Relaxed structures: I4/mcm BaTe2(112) on P42/mmc PtS(101)

1 cell of BaTe2(112) on 3 of PtS(101), with [11-1] along [10-1]; the film is strained by +3.9% and +2.3% in the plane and −1.8% along its normal. The learned potential PET-MAD placed the film on the substrate, for up to three pairs of terminations. DFT then relaxed up to 6 Å on each side of the interface, with the rest of the substrate held and the rest of the film rigid, and the same atoms of each slab alone.

The interface (14 Ba, 48 Pt, 48 S and 28 Te atoms), relaxed in r2SCAN+rVV10:
138
Lattice="0 7.0396 0 -10.4293 0 0 0 0 60.48" pbc="T T F"
S -6.953 3.448 7.463
S -3.477 3.448 7.463
S -0.001 3.448 7.463
Pt -8.692 2.14 8.255
Pt -5.215 2.14 8.255
Pt -1.739 2.14 8.255
Pt -10.427 5.553 8.271
Pt -6.95 5.553 8.271
Pt -3.474 5.553 8.271
S -6.952 0.762 8.919
S -3.476 0.762 8.919
S 0.001 0.762 8.919
S -10.428 5.122 10.474
S -6.951 5.122 10.474
S -3.475 5.122 10.474
Pt -6.953 0.27 11.193
Pt -3.476 0.27 11.193
Pt 0 0.27 11.193
Pt -8.689 3.781 11.188
Pt -5.213 3.781 11.188
Pt -1.736 3.781 11.188
S -10.428 2.452 11.95
S -6.951 2.452 11.95
S -3.475 2.452 11.95
S -6.953 6.826 13.455
S -3.476 6.826 13.455
S 0 6.826 13.455
Pt -6.953 1.975 14.211
Pt -3.476 1.975 14.211
Pt 0 1.975 14.211
Pt -8.691 5.495 14.211
Pt -5.215 5.495 14.211
Pt -1.738 5.495 14.211
S -6.953 4.164 14.967
S -3.476 4.164 14.967
S 0 4.164 14.967
S -6.953 1.503 16.478
S -3.476 1.503 16.478
S 0 1.503 16.478
Pt -8.691 0.172 17.234
Pt -5.215 0.172 17.234
Pt -1.738 0.172 17.234
Pt -6.953 3.692 17.234
Pt -3.476 3.692 17.234
Pt 0 3.692 17.234
S -6.953 5.881 17.99
S -3.476 5.881 17.99
S 0 5.881 17.99
S -6.953 3.22 19.501
S -3.476 3.22 19.501
S 0 3.22 19.501
Pt -8.691 1.889 20.257
Pt -5.215 1.889 20.257
Pt -1.738 1.889 20.257
Pt -6.953 5.409 20.257
Pt -3.476 5.409 20.257
Pt 0 5.409 20.257
S -6.953 0.558 21.013
S -3.476 0.558 21.013
S 0 0.558 21.013
S -6.953 4.937 22.524
S -3.476 4.937 22.524
S 0 4.937 22.524
Pt -6.953 0.086 23.28
Pt -3.476 0.086 23.28
Pt 0 0.086 23.28
Pt -8.691 3.606 23.28
Pt -5.215 3.606 23.28
Pt -1.738 3.606 23.28
S -6.953 2.275 24.036
S -3.476 2.275 24.036
S 0 2.275 24.036
S -3.478 6.646 25.552
S -0.005 6.645 25.552
S -6.957 6.654 25.555
Pt -10.422 1.805 26.302
Pt -6.958 1.812 26.306
Pt -3.493 1.805 26.302
Pt -1.742 5.318 26.349
Pt -8.694 5.327 26.353
Pt -5.219 5.328 26.352
S -10.427 3.971 27.105
S -6.957 3.991 27.124
S -3.487 3.971 27.105
S -6.963 1.28 28.535
S -3.493 1.285 28.536
S -0.003 1.284 28.535
Pt -8.7 6.92 29.147
Pt -5.226 6.919 29.145
Pt -1.748 6.941 29.108
Pt -6.965 3.437 29.395
Pt -0.058 3.449 29.373
Pt -3.444 3.451 29.374
S -3.443 5.644 29.948
S -0.053 5.642 29.945
S -6.964 5.641 30.091
Te -6.987 2.337 31.755
Te -3.2 2.848 31.974
Te -0.332 2.855 31.975
Ba -4.635 6.67 32.442
Ba -9.346 6.684 32.454
Te -6.99 4.307 33.68
Te -1.781 6.012 34.721
Ba -9.672 3.567 35.69
Ba -4.325 3.556 35.7
Te -8.394 0.112 35.81
Te -5.589 0.1 35.791
Te -1.77 1.093 36.596
Te -7.021 2.912 38.118
Ba -9.614 0.481 39.016
Ba -4.39 0.463 38.997
Te -3.187 3.958 39.019
Te -0.398 4.035 38.994
Te -6.984 5.071 39.896
Te -1.806 6.89 41.419
Te -8.402 0.896 42.319
Te -5.613 0.973 42.294
Ba -9.605 4.441 42.298
Ba -4.399 4.459 42.317
Te -1.77 2.009 43.197
Te -7.021 3.828 44.719
Ba -9.614 1.397 45.617
Ba -4.39 1.379 45.598
Te -3.187 4.874 45.62
Te -0.398 4.951 45.595
Te -6.984 5.987 46.497
Te -1.806 0.766 48.02
Te -8.4 1.883 48.883
Te -5.617 1.873 48.87
Ba -9.616 5.385 48.922
Ba -4.395 5.375 48.933
Te -1.788 2.914 49.821
Te -7.011 4.771 51.377
Ba -9.575 2.195 52.092
Ba -4.439 2.203 52.085
Te -3.202 5.794 52.266
Te -0.392 5.79 52.254
Te -6.996 7.031 53.002

The strained slab of I4/mcm BaTe2(112) alone (14 Ba and 28 Te atoms), relaxed in r2SCAN+rVV10:
42
Lattice="0 7.0396 0 -10.4293 0 0 0 0 34.56" pbc="T T F"
Te -7.013 1.787 6.634
Te -0.382 3.035 7.348
Te -3.201 3.047 7.361
Ba -9.602 6.636 7.502
Ba -4.414 6.641 7.49
Te -7.003 4.089 8.214
Te -1.799 5.913 9.785
Ba -9.614 3.463 10.645
Ba -4.409 3.449 10.656
Te -8.408 6.975 10.726
Te -5.605 6.955 10.709
Te -1.778 1.033 11.574
Te -7.029 2.851 13.096
Ba -9.622 0.421 13.994
Ba -4.399 0.403 13.975
Te -3.196 3.898 13.997
Te -0.406 3.974 13.972
Te -6.993 5.011 14.874
Te -1.814 6.829 16.397
Te -8.41 0.836 17.297
Te -5.621 0.913 17.272
Ba -9.613 4.381 17.276
Ba -4.407 4.399 17.295
Te -1.778 1.949 18.175
Te -7.029 3.768 19.697
Ba -9.622 1.337 20.595
Ba -4.399 1.319 20.576
Te -3.196 4.814 20.598
Te -0.406 4.891 20.573
Te -6.993 5.927 21.475
Te -1.814 0.706 22.998
Te -5.626 1.813 23.848
Te -8.409 1.823 23.861
Ba -9.625 5.324 23.9
Ba -4.403 5.315 23.911
Te -1.796 2.853 24.799
Te -7.019 4.711 26.355
Ba -9.584 2.135 27.07
Ba -4.447 2.143 27.063
Te -3.21 5.734 27.244
Te -0.4 5.73 27.232
Te -7.004 6.971 27.98
